Relaxed point defects in NbF6K6Tl2O6Ta (Amm2)

Each is one defect in a periodic cell, named by the atoms that it adds and removes. Nearby atoms may have rearranged, and its site needn't be the most stable one. Unless it was free, the lattice is the bulk crystal's, which may come from another functional.

One interstitial H atom (F24HK24Nb4O24Ta4Tl8, charge +1), loosely relaxed in r2SCAN+rVV10:
89
Lattice="0 11.0905 0 11.091 0 0 0 -2.7726 -12.2242" pbc="T T T"
O 4.074 -1.431 -12.215
O 6.931 -1.372 -12.205
O 9.748 -1.371 -12.215
O 1.274 -1.255 -12.223
O 1.396 1.356 -12.218
O 4.187 1.403 -12.182
O 9.708 1.381 -12.192
O 1.38 4.187 -12.204
O 6.937 4.162 -12.175
O 4.178 6.906 -12.2
O 9.671 6.901 -12.189
O 1.444 7.006 -12.221
H 0.579 -0.606 -12.101
F 2.759 0.003 -10.238
F 8.341 -0.008 -10.209
F 0.014 2.756 -10.179
K 2.789 2.787 -10.185
F 5.559 2.769 -10.203
K 8.32 2.773 -10.186
F 2.765 5.549 -10.229
F 8.322 5.539 -10.231
K 2.756 8.333 -10.182
F 5.543 8.325 -10.2
K 8.302 8.313 -10.185
F 11.09 8.328 -10.216
Tl 5.58 -0.004 -10.092
Tl 0.006 5.504 -10.091
Tl 5.539 5.553 -10.104
Tl 11.017 0.089 -9.882
F 2.777 2.77 -7.57
F 8.328 2.758 -7.572
F 2.756 8.322 -7.568
F 8.308 8.313 -7.572
K 2.804 -0.004 -7.534
K 8.256 -0.017 -7.512
K 0.009 2.825 -7.519
K 5.548 2.787 -7.539
K 2.794 5.547 -7.536
K 8.307 5.537 -7.537
K 5.529 8.309 -7.535
K 11.078 8.282 -7.535
F 5.534 0.003 -7.369
F 11.057 0.019 -7.353
F 0.006 5.545 -7.379
F 5.548 5.552 -7.371
Tl 8.314 2.764 -4.963
F 2.754 -0.017 -4.911
F 8.292 -0.02 -4.914
F 0.003 2.77 -4.943
Tl 2.797 2.772 -4.95
F 5.553 2.776 -4.921
F 2.777 5.528 -4.923
F 8.331 5.523 -4.922
Tl 2.768 8.32 -4.949
F 5.538 8.325 -4.918
Tl 8.308 8.3 -4.948
F 11.086 8.309 -4.923
K 5.519 0.006 -4.832
K 11.073 -0.012 -4.827
K 0.01 5.55 -4.847
K 5.552 5.557 -4.841
K 0.027 2.762 -2.402
K 2.765 0.011 -2.317
K 8.286 -0.011 -2.341
K 5.607 2.773 -2.344
K 8.354 5.52 -2.344
K 2.799 5.573 -2.345
K 0.006 8.264 -2.349
K 5.533 8.332 -2.337
O 11.057 -0.057 -2.083
O 5.532 0.012 -2.08
O 2.836 2.808 -2.061
O 8.358 2.758 -2.062
O 0.022 5.518 -2.089
O 5.578 5.551 -2.093
O 2.764 8.332 -2.06
O 8.31 8.291 -2.068
Nb 5.589 5.56 -0.254
Nb 5.554 -0.013 -0.24
Ta 2.885 2.844 -0.23
Ta 8.343 2.762 -0.229
Nb 0.015 5.53 -0.25
Ta 2.791 8.31 -0.226
Ta 8.298 8.274 -0.235
Nb 11.018 10.966 -0.246
O 6.949 4.147 -0.008
O 4.157 6.926 -0.017
O 9.707 6.934 -0.004
O 6.947 9.694 -0.012

One interstitial H atom (F24HK24Nb4O24Ta4Tl8, charge -1), loosely relaxed in r2SCAN+rVV10:
89
Lattice="0 11.0905 0 11.091 0 0 0 -2.7726 -12.2242" pbc="T T T"
O 1.389 -1.381 -12.214
O 4.155 -1.382 -12.206
O 6.933 -1.379 -12.198
O 9.693 -1.392 -12.216
O 1.39 1.374 -12.188
O 4.162 1.372 -12.185
O 6.939 1.381 -12.205
O 4.153 4.156 -12.2
O 6.934 4.166 -12.198
O 9.691 4.153 -12.189
O 1.393 6.923 -12.211
O 4.168 6.922 -12.151
O 6.945 6.927 -12.204
O 9.704 6.917 -12.195
O 9.698 1.363 -12.144
F 2.772 -0.01 -10.2
F 8.304 -0.018 -10.202
F 0.009 2.778 -10.171
K 2.773 2.766 -10.195
F 5.55 2.77 -10.18
K 8.31 2.771 -10.182
F 2.757 5.521 -10.216
F 8.315 5.543 -10.205
K 2.765 8.318 -10.235
F 5.557 8.325 -10.164
K 8.31 8.316 -10.191
F 11.082 8.314 -10.199
Tl 0.002 0.002 -10.121
Tl 5.535 -0.008 -10.111
Tl 5.547 5.549 -10.119
Tl 0.006 5.551 -10.138
F 2.691 8.244 -7.702
F 2.786 2.75 -7.589
F 8.316 2.778 -7.562
F 8.289 8.331 -7.587
K 8.295 -0.023 -7.523
K 0.017 2.8 -7.526
K 5.521 2.764 -7.526
K 2.805 5.564 -7.549
K 8.344 5.555 -7.533
K 0.013 8.345 -7.543
K 2.737 -0.09 -7.446
F 5.522 -0.002 -7.355
F 11.048 0.098 -7.383
F 5.638 5.527 -7.38
F 0.001 5.56 -7.358
K 5.452 8.297 -7.44
F 3.236 5.53 -5.03
F 11.083 8.795 -5.023
F 8.277 -0.291 -4.902
F 2.761 0.397 -4.879
Tl 8.195 2.633 -4.919
F 5.312 2.738 -4.899
F 10.756 2.802 -4.899
Tl 2.747 2.929 -4.94
F 8.323 5.162 -4.911
F 5.96 8.308 -4.874
Tl 8.481 8.267 -4.942
K 5.45 -0.095 -4.822
K 0.041 0.206 -4.837
K 10.928 5.408 -4.838
K 5.737 5.58 -4.832
Tl 2.678 8.216 -4.797
H 1.421 6.97 -3.945
K 2.767 5.549 -2.393
K 0.016 8.318 -2.386
K 2.773 0.005 -2.336
K 8.316 -0.006 -2.317
K 0.015 2.759 -2.306
K 5.544 2.772 -2.308
K 8.302 5.553 -2.32
K 5.564 8.318 -2.331
O 5.54 -0.006 -2.072
O 11.084 0.005 -2.088
O 8.331 2.789 -2.051
O 5.551 5.539 -2.079
O 11.007 5.462 -2.058
O 8.321 8.319 -2.051
O 2.783 2.775 -2.049
O 2.849 8.379 -2.037
Nb 0 -0.006 -0.247
Nb 5.544 -0.005 -0.228
Ta 2.773 2.776 -0.216
Ta 8.318 2.772 -0.212
Nb 5.542 5.545 -0.238
Nb 11.084 5.536 -0.233
Ta 2.782 8.319 -0.218
Ta 8.323 8.314 -0.218
O 1.389 6.935 -0.026

One interstitial H atom (F24HK24Nb4O24Ta4Tl8, atomic moments summing to 0.7 μB), loosely relaxed in r2SCAN+rVV10:
89
Lattice="0 11.0905 0 11.091 0 0 0 -2.7726 -12.2242" pbc="T T T"
O 1.408 -1.36 -12.203
O 4.172 -1.363 -12.207
O 6.954 -1.36 -12.202
O 9.717 -1.367 -12.209
O 1.411 1.4 -12.207
O 4.177 1.396 -12.191
O 6.958 1.399 -12.208
O 9.722 1.393 -12.191
O 4.174 4.183 -12.212
O 6.955 4.185 -12.205
O 9.719 4.178 -12.207
O 1.416 6.946 -12.212
O 4.181 6.943 -12.173
O 6.961 6.945 -12.21
O 9.724 6.939 -12.194
F 2.79 0.012 -10.211
F 8.335 0.011 -10.213
F 0.03 2.795 -10.191
K 2.79 2.791 -10.195
F 5.568 2.791 -10.187
K 8.34 2.786 -10.19
F 2.782 5.552 -10.221
F 8.336 5.558 -10.215
F 0.024 8.333 -10.186
K 2.788 8.332 -10.187
F 5.571 8.34 -10.18
K 8.341 8.331 -10.19
Tl 0.014 0.018 -10.136
Tl 5.562 0.018 -10.133
Tl 0.019 5.56 -10.135
Tl 5.56 5.559 -10.136
F 2.806 2.783 -7.568
F 8.348 2.783 -7.56
F 8.333 8.333 -7.564
K 2.79 0.028 -7.535
K 8.346 -0.001 -7.531
K 0.019 2.784 -7.53
K 5.563 2.791 -7.532
K 2.799 5.529 -7.536
K 8.34 5.546 -7.533
F 2.779 8.318 -7.544
K 5.579 8.327 -7.531
K 11.077 8.336 -7.526
F 0.034 0.031 -7.352
F 5.585 5.571 -7.352
F 5.558 0.008 -7.342
F 0.028 5.566 -7.349
Tl 2.81 8.369 -4.981
F 2.738 -0.284 -4.885
F 8.272 -0.289 -4.898
Tl 2.711 2.682 -4.914
F 5.244 2.745 -4.895
Tl 8.223 2.69 -4.913
F 10.757 2.761 -4.897
F 2.886 5.145 -4.946
F 8.293 5.227 -4.905
F 5.247 8.296 -4.881
Tl 8.222 8.264 -4.91
F 10.679 8.442 -4.93
K 5.525 0.004 -4.815
K 11.024 0.015 -4.821
K 10.984 5.447 -4.833
K 5.55 5.488 -4.821
H 1.597 7.146 -4.092
K 2.792 0.036 -2.291
K 8.34 0.017 -2.301
K 0.028 2.783 -2.302
K 5.57 2.79 -2.295
K 2.795 5.562 -2.343
K 8.332 5.565 -2.311
K 0.027 8.335 -2.33
K 5.586 8.333 -2.285
O 0.019 0.018 -2.082
O 5.56 0.013 -2.078
O 2.803 2.801 -2.055
O 8.347 2.797 -2.057
O 11.089 5.54 -2.088
O 5.565 5.56 -2.082
O 8.351 8.342 -2.056
O 2.842 8.383 -2.065
Nb 0.019 0.015 -0.239
Nb 5.565 0.017 -0.233
Ta 2.791 2.793 -0.218
Ta 8.339 2.791 -0.219
Nb 0.018 5.562 -0.246
Nb 5.563 5.562 -0.239
Ta 2.799 8.341 -0.231
Ta 8.341 8.334 -0.219
O 1.412 6.959 -0.018
